Relaxed surfaces of Al6Te3Sb4 (Imm2)

Miller indices refer to the conventional cell with roughly a = 4.3 Å, b = 12.9 Å, c = 30.1 Å. A slab's termination, or an adsorbate's site, needn't be the most stable one. Unless it was free, the lattice is the bulk crystal's, which may come from another functional.

A (001) slab (24 Al, 16 Sb and 12 Te atoms), relaxed in r2SCAN+rVV10 with the first 30 atoms held:
52
Lattice="8.598 0 0 0 12.8788 0 0 0 29.3567" pbc="T T F"
Sb 0 2.139 11.662
Sb 4.299 2.139 11.662
Sb 0 6.439 11.663
Sb 4.299 6.439 11.663
Sb 0 10.74 11.662
Sb 4.299 10.74 11.662
Al 0 0 13.221
Al 4.299 0 13.221
Al 0 4.292 13.183
Al 4.299 4.292 13.183
Al 0 8.587 13.183
Al 4.299 8.587 13.183
Sb 2.149 0 14.836
Sb 6.448 0 14.836
Sb 2.149 4.272 14.758
Sb 6.448 4.272 14.758
Sb 2.149 8.607 14.758
Sb 6.448 8.607 14.758
Al 2.149 6.439 16.242
Al 6.448 6.439 16.242
Al 2.149 2.182 16.343
Al 6.448 2.182 16.343
Al 2.149 10.697 16.343
Al 6.448 10.697 16.343
Sb 0 6.439 17.783
Sb 4.299 6.439 17.783
Te 0 2.014 17.989
Te 4.299 2.014 17.989
Te 0 10.865 17.989
Te 4.299 10.865 17.989
Sb 2.507 0 8.402
Sb 6.091 0 8.403
Al 0 0 8.522
Te 2.148 4.301 8.534
Te 6.45 4.301 8.534
Te 2.148 8.578 8.534
Te 6.45 8.578 8.534
Al 2.165 2.163 10.055
Al 6.433 2.163 10.055
Al 2.148 6.439 10.059
Al 6.45 6.439 10.059
Al 2.165 10.716 10.055
Al 6.433 10.716 10.055
Al 0.115 4.255 19.343
Al 0.115 8.624 19.343
Al 4.213 4.32 19.364
Al 4.213 8.559 19.364
Te 6.46 4.163 20.872
Te 6.46 8.716 20.872
Te 2.146 4.172 20.958
Al 7.953 6.439 21.024
Te 2.146 8.707 20.958

A (100) slab (60 Al, 40 Sb and 30 Te atoms), relaxed in r2SCAN+rVV10:
130
Lattice="12.8788 0 0 0 30.1535 0 0 0 22.878" pbc="T T F"
Te 2.123 4.673 6.484
Te 10.756 4.673 6.484
Sb 6.439 28.469 6.75
Sb 6.439 4.178 6.844
Sb 2.174 10.469 6.793
Sb 10.705 10.469 6.793
Sb 2.132 22.408 6.836
Sb 6.439 22.414 6.782
Sb 10.747 22.408 6.836
Sb 6.439 10.553 6.907
Te 2.236 16.479 7.068
Te 10.643 16.479 7.068
Te 2.046 28.852 7.178
Te 10.833 28.852 7.178
Al 0 5.725 7.482
Al 4.284 5.572 7.552
Al 8.595 5.572 7.552
Al 0 11.69 7.608
Al 0 23.689 7.639
Al 4.302 23.666 7.56
Al 8.577 23.666 7.56
Al 0 17.543 7.701
Al 4.366 29.677 7.708
Al 8.513 29.677 7.708
Al 4.25 11.729 7.755
Al 8.629 11.729 7.755
Al 2.165 9.134 9.123
Al 10.713 9.134 9.123
Al 6.439 27.165 9.142
Al 6.439 2.981 9.249
Al 6.439 9.124 9.169
Te 4.377 19.467 9.221
Te 8.502 19.467 9.221
Sb 0 19.65 9.244
Al 2.358 21.065 9.173
Al 6.439 21.07 9.161
Al 10.521 21.065 9.173
Al 2.173 27.274 9.241
Al 10.706 27.274 9.241
Te 4.142 1.617 9.309
Te 8.737 1.617 9.309
Sb 4.291 7.549 9.279
Sb 8.588 7.549 9.279
Sb 0 7.598 9.306
Sb 0 13.624 9.346
Al 2.117 15.2 9.282
Al 10.762 15.2 9.282
Sb 4.267 25.678 9.279
Sb 8.611 25.678 9.279
Sb 0 25.758 9.302
Te 4.429 13.817 9.357
Te 8.45 13.817 9.357
Al 4.308 0.008 11.439
Al 8.571 0.008 11.439
Te 2.084 4.419 11.439
Te 10.795 4.419 11.439
Sb 6.439 4.508 11.439
Al 0 5.977 11.439
Al 4.156 5.972 11.439
Al 8.723 5.972 11.439
Sb 2.176 10.52 11.439
Sb 10.703 10.52 11.439
Sb 6.439 10.592 11.439
Al 0 12.029 11.439
Al 4.266 12.146 11.439
Al 8.613 12.146 11.439
Te 2.317 16.741 11.439
Te 10.562 16.741 11.439
Al 0 18.139 11.439
Sb 2.153 22.544 11.439
Sb 6.439 22.539 11.439
Sb 10.726 22.544 11.439
Al 0 24.112 11.439
Al 4.315 24.095 11.439
Al 8.564 24.095 11.439
Sb 6.439 28.62 11.439
Te 2.026 28.847 11.439
Te 10.853 28.847 11.439
Sb 0 13.624 13.532
Te 4.429 13.817 13.521
Te 8.45 13.817 13.521
Te 4.142 1.617 13.569
Te 8.737 1.617 13.569
Al 6.439 2.981 13.629
Sb 4.291 7.549 13.599
Sb 8.588 7.549 13.599
Sb 0 7.598 13.572
Al 2.117 15.2 13.596
Al 10.762 15.2 13.596
Sb 0 19.65 13.634
Sb 4.267 25.678 13.599
Sb 8.611 25.678 13.599
Sb 0 25.758 13.576
Al 2.173 27.274 13.637
Al 10.706 27.274 13.637
Al 6.439 9.124 13.709
Te 4.377 19.467 13.657
Te 8.502 19.467 13.657
Al 2.358 21.065 13.705
Al 6.439 21.07 13.717
Al 10.521 21.065 13.705
Al 6.439 27.165 13.736
Al 2.165 9.134 13.755
Al 10.713 9.134 13.755
Al 4.25 11.729 15.123
Al 8.629 11.729 15.123
Al 0 17.543 15.177
Al 0 23.689 15.239
Al 4.366 29.677 15.17
Al 8.513 29.677 15.17
Al 4.284 5.572 15.326
Al 8.595 5.572 15.326
Al 0 11.69 15.27
Al 4.302 23.666 15.318
Al 8.577 23.666 15.318
Al 0 5.725 15.396
Te 2.046 28.852 15.7
Te 10.833 28.852 15.7
Te 2.236 16.479 15.81
Te 10.643 16.479 15.81
Sb 6.439 4.178 16.034
Sb 6.439 10.553 15.971
Sb 2.132 22.408 16.042
Sb 10.747 22.408 16.042
Sb 2.174 10.469 16.085
Sb 10.705 10.469 16.085
Sb 6.439 22.414 16.096
Sb 6.439 28.469 16.128
Te 2.123 4.673 16.394
Te 10.756 4.673 16.394

A (001) slab (12 Al, 8 Sb and 6 Te atoms), relaxed in r2SCAN+rVV10 with the first 12 atoms held:
26
Lattice="4.299 0 0 0 12.8788 0 0 0 28.0316" pbc="T T F"
Sb 0 2.139 11.662
Sb 0 6.439 11.663
Sb 0 10.74 11.662
Al 0 0 13.221
Al 0 4.292 13.183
Al 0 8.587 13.183
Sb 2.149 0 14.836
Sb 2.149 4.272 14.758
Sb 2.149 8.607 14.758
Al 2.149 6.439 16.242
Al 2.149 2.182 16.343
Al 2.149 10.697 16.343
Sb 2.149 0.135 8.348
Al 0 1.904 8.446
Te 2.149 4.065 8.503
Te 2.149 8.572 8.452
Al 2.149 10.655 10.042
Al 2.149 6.541 10.065
Al 2.149 2.043 10.222
Sb 0 6.424 17.762
Te 0 2.043 17.924
Te 0 10.834 17.922
Al 0 4.326 19.402
Al 0 8.537 19.383
Te 2.149 4.22 20.879
Te 2.149 8.654 20.859

A (011) slab (12 Al, 8 Sb and 6 Te atoms), relaxed in r2SCAN+rVV10 with the first 11 atoms held:
26
Lattice="4.299 0 0 2.1495 16.3943 0 0 0 25.8453" pbc="T T F"
Sb 2.149 5.88 10.76
Al 2.149 11.044 10.911
Sb 4.299 9.578 11.537
Te 2.149 13.293 12.215
Al 4.299 1.707 12.59
Te 2.149 0.173 13.012
Al 2.149 5.367 13.335
Sb 4.299 3.95 13.941
Al 4.299 9.024 14.109
Sb 2.149 7.583 14.746
Al 2.149 12.643 14.694
Sb 4.299 7.623 7.399
Al 2.149 9.136 7.816
Te 2.149 11.626 8.374
Te 4.299 1.895 9.849
Al 4.299 7.349 10.03
Al 2.149 3.355 10.315
Sb 4.299 11.274 15.469
Al 4.299 16.001 15.671
Sb 2.149 14.698 16.421
Al 4.299 3.303 16.506
Te 2.149 1.89 17.215
Al 2.149 6.988 17.335
Al 4.299 9.955 17.727
Te 4.299 5.474 18.04
Sb 2.149 9.07 18.989

A (011) slab (12 Al, 8 Sb and 6 Te atoms), relaxed in r2SCAN+rVV10 with the first 11 atoms held:
26
Lattice="4.299 0 0 2.1495 16.3943 0 0 0 25.8453" pbc="T T F"
Sb 2.149 5.88 10.76
Al 2.149 11.044 10.911
Sb 4.299 9.578 11.537
Te 2.149 13.293 12.215
Al 4.299 1.707 12.59
Te 2.149 0.173 13.012
Al 2.149 5.367 13.335
Sb 4.299 3.95 13.941
Al 4.299 9.024 14.109
Sb 2.149 7.583 14.746
Al 2.149 12.643 14.694
Sb 4.299 7.637 7.401
Al 2.149 9.159 7.811
Te 2.149 11.639 8.378
Te 4.299 1.9 9.851
Al 4.299 7.355 10.026
Al 2.149 3.386 10.195
Sb 4.299 11.275 15.469
Al 4.299 16.001 15.68
Sb 2.149 14.696 16.425
Al 4.299 3.303 16.507
Te 2.149 1.891 17.218
Al 2.149 6.981 17.335
Al 4.299 9.957 17.725
Te 4.299 5.468 18.042
Sb 2.149 9.066 18.984

A (1 3 10) slab (60 Al, 40 Sb and 30 Te atoms), relaxed in r2SCAN+rVV10 with the first 26 atoms held:
130
Lattice="18.2263 0 0 6.0968 21.4009 0 0 0 23.2588" pbc="T T F"
Te 1.471 1.957 11.436
Al 5.944 4.203 11.42
Te 13.713 1.892 11.5
Al 18.226 4.099 11.502
Sb 7.592 2.036 11.58
Al 12.282 4.016 11.605
Sb 7.602 6.295 11.567
Sb 13.667 6.303 11.559
Sb 19.747 6.299 11.563
Al 6.08 8.448 11.572
Al 18.23 8.449 11.572
Al 12.155 8.475 11.599
Sb 7.616 10.626 11.631
Sb 19.737 10.647 11.61
Al 6.084 12.759 11.603
Sb 7.605 14.923 11.627
Al 12.147 17.092 11.632
Te 7.474 19.365 11.597
Al 12.168 21.28 11.563
Sb 13.676 10.691 11.675
Al 12.135 12.849 11.657
Al 18.26 12.813 11.692
Te 19.662 15.134 11.707
Al 6.104 17.069 11.655
Te 13.774 15.001 11.839
Te 13.82 19.173 11.788
Te 18.859 19.147 6.508
Te 13.168 1.878 6.561
Sb 14.009 6.169 6.998
Sb 13.935 10.545 6.999
Sb 7.852 10.719 6.968
Sb 19.929 10.748 6.961
Sb 7.732 14.975 6.995
Sb 13.995 19.067 6.974
Te 7.757 6.381 7.124
Sb 13.95 14.842 7.08
Te 7.718 1.899 7.189
Te 19.9 6.392 7.186
Sb 19.858 15.105 7.158
Te 7.454 19.307 7.422
Al 18.058 21.314 7.614
Al 12.526 4.113 7.676
Al 12.706 8.321 7.779
Al 6.618 8.558 7.794
Al 18.757 8.555 7.813
Al 12.658 12.655 7.842
Al 6.496 12.796 7.787
Al 12.649 16.981 7.814
Al 18.669 12.851 7.867
Al 18.317 17.088 7.893
Al 12.692 21.134 7.871
Al 6.514 17.019 8.029
Te 4.585 4.131 9.23
Al 9.078 6.295 9.349
Al 21.198 10.656 9.33
Al 9.03 14.943 9.343
Te 4.462 0.039 9.376
Al 9.059 1.949 9.398
Te 16.711 3.959 9.389
Al 15.293 6.099 9.401
Al 3.085 6.215 9.384
Sb 10.65 8.449 9.414
Sb 16.673 8.436 9.417
Sb 4.539 8.494 9.407
Al 9.075 10.599 9.359
Al 15.132 10.611 9.41
Al 9.067 19.211 9.43
Al 15.06 19.187 9.408
Sb 10.627 4.095 9.463
Sb 4.491 12.835 9.456
Sb 10.601 12.793 9.497
Al 15.09 14.981 9.476
Al 21.182 14.992 9.482
Sb 10.621 17.066 9.47
Sb 16.659 12.832 9.575
Te 22.608 17.29 9.597
Te 16.686 17.116 9.939
Te 16.777 21.219 9.861
Te 16.637 0.026 13.009
Te 20.411 19.91 13.555
Al 2.833 2.035 13.652
Al 15.226 2.225 13.729
Sb 4.497 4.14 13.674
Sb 10.618 4.112 13.716
Sb 16.762 4.33 13.691
Sb 4.529 8.453 13.743
Sb 16.709 8.508 13.748
Al 9.137 19.076 13.744
Sb 10.576 21.306 13.666
Al 12.722 0.609 13.757
Al 2.946 6.286 13.835
Al 9.105 6.319 13.798
Al 15.091 6.381 13.843
Sb 10.625 8.548 13.781
Al 9.167 10.85 13.802
Sb 4.608 12.726 13.8
Al 9.07 14.646 13.817
Al 21.292 14.831 13.821
Te 22.729 17.121 13.779
Te 16.467 21.037 13.78
Al 9.076 1.886 13.901
Al 21.219 10.615 13.872
Al 15.225 10.684 13.871
Te 16.686 12.976 13.875
Te 10.701 16.908 13.867
Te 10.99 12.822 14.043
Al 7.135 12.785 14.635
Al 6.386 21.376 14.928
Al 12.685 4.163 15.336
Al 6.639 17.06 15.272
Al 6.505 4.119 15.372
Al 18.694 4.201 15.424
Al 6.583 8.348 15.356
Al 12.715 8.426 15.396
Al 18.842 12.658 15.37
Al 12.599 21.234 15.446
Al 18.695 8.401 15.46
Te 13.396 18.983 15.799
Sb 13.764 1.854 15.874
Te 19.758 14.992 15.879
Te 13.82 10.663 16.038
Sb 7.686 19.294 15.993
Sb 1.602 1.937 16.069
Te 7.789 10.582 16.124
Sb 7.759 2.017 16.236
Sb 7.862 6.257 16.192
Te 7.792 14.967 16.222
Sb 13.925 6.296 16.263
Sb 20.019 6.301 16.278
Sb 20.012 10.541 16.278
